Relaxed structures: MgSiF6

In MgSiF6, every Mg atom was replaced by Sr or Ba. Each began in the structure of MgSiF6, and the atoms and the lattice relaxed within its symmetry.

MgSiF6 (Fm-3m), relaxed in PBEsol (VASP):
{"group": "Fm-3m", "cell": {"a": 7.338}, "sites": [["F", "24e", 0, 0, 0.2687], ["Mg", "4a", 0, 0, 0], ["Si", "4b", 0, 0, 0.5]]}

MgSiF6 (Fm-3m), relaxed in LDA (GPAW):
{"group": "Fm-3m", "cell": {"a": 7.256}, "sites": [["F", "24e", 0, 0, 0.2672], ["Mg", "4a", 0, 0, 0], ["Si", "4b", 0, 0, 0.5]]}

MgSiF6 (Fm-3m), relaxed in N12 (VASP):
{"group": "Fm-3m", "cell": {"a": 7.267}, "sites": [["F", "24e", 0, 0, 0.269], ["Mg", "4a", 0, 0, 0], ["Si", "4b", 0, 0, 0.5]]}

MgSiF6 (Fm-3m), relaxed in r2SCAN (GPAW):
{"group": "Fm-3m", "cell": {"a": 7.337}, "sites": [["F", "24e", 0, 0, 0.2688], ["Mg", "4a", 0, 0, 0], ["Si", "4b", 0, 0, 0.5]]}

SrSiF6 (Fm-3m), relaxed in PBEsol (VASP):
{"group": "Fm-3m", "cell": {"a": 8.193}, "sites": [["F", "24e", 0, 0, 0.2921], ["Si", "4b", 0, 0, 0.5], ["Sr", "4a", 0, 0, 0]]}

SrSiF6 (Fm-3m), relaxed in LDA (GPAW):
{"group": "Fm-3m", "cell": {"a": 8.091}, "sites": [["F", "24e", 0, 0, 0.2906], ["Si", "4b", 0, 0, 0.5], ["Sr", "4a", 0, 0, 0]]}

SrSiF6 (Fm-3m), relaxed in N12 (VASP):
{"group": "Fm-3m", "cell": {"a": 8.151}, "sites": [["F", "24e", 0, 0, 0.2934], ["Si", "4b", 0, 0, 0.5], ["Sr", "4a", 0, 0, 0]]}

SrSiF6 (Fm-3m), relaxed in optB88-vdW (SIESTA):
{"group": "Fm-3m", "cell": {"a": 8.262}, "sites": [["F", "24e", 0, 0, 0.2908], ["Si", "4b", 0, 0, 0.5], ["Sr", "4a", 0, 0, 0]]}

BaSiF6 (Fm-3m), relaxed in LDA (GPAW):
{"group": "Fm-3m", "cell": {"a": 8.453}, "sites": [["Ba", "4a", 0, 0, 0], ["F", "24e", 0, 0, 0.2993], ["Si", "4b", 0, 0, 0.5]]}

BaSiF6 (Fm-3m), relaxed in N12 (VASP):
{"group": "Fm-3m", "cell": {"a": 8.497}, "sites": [["Ba", "4a", 0, 0, 0], ["F", "24e", 0, 0, 0.3015], ["Si", "4b", 0, 0, 0.5]]}

BaSiF6 (Fm-3m), relaxed in r2SCAN (GPAW):
{"group": "Fm-3m", "cell": {"a": 8.612}, "sites": [["Ba", "4a", 0, 0, 0], ["F", "24e", 0, 0, 0.3022], ["Si", "4b", 0, 0, 0.5]]}

BaSiF6 (Fm-3m), relaxed in optB88-vdW (SIESTA):
{"group": "Fm-3m", "cell": {"a": 8.608}, "sites": [["Ba", "4a", 0, 0, 0], ["F", "24e", 0, 0, 0.299], ["Si", "4b", 0, 0, 0.5]]}
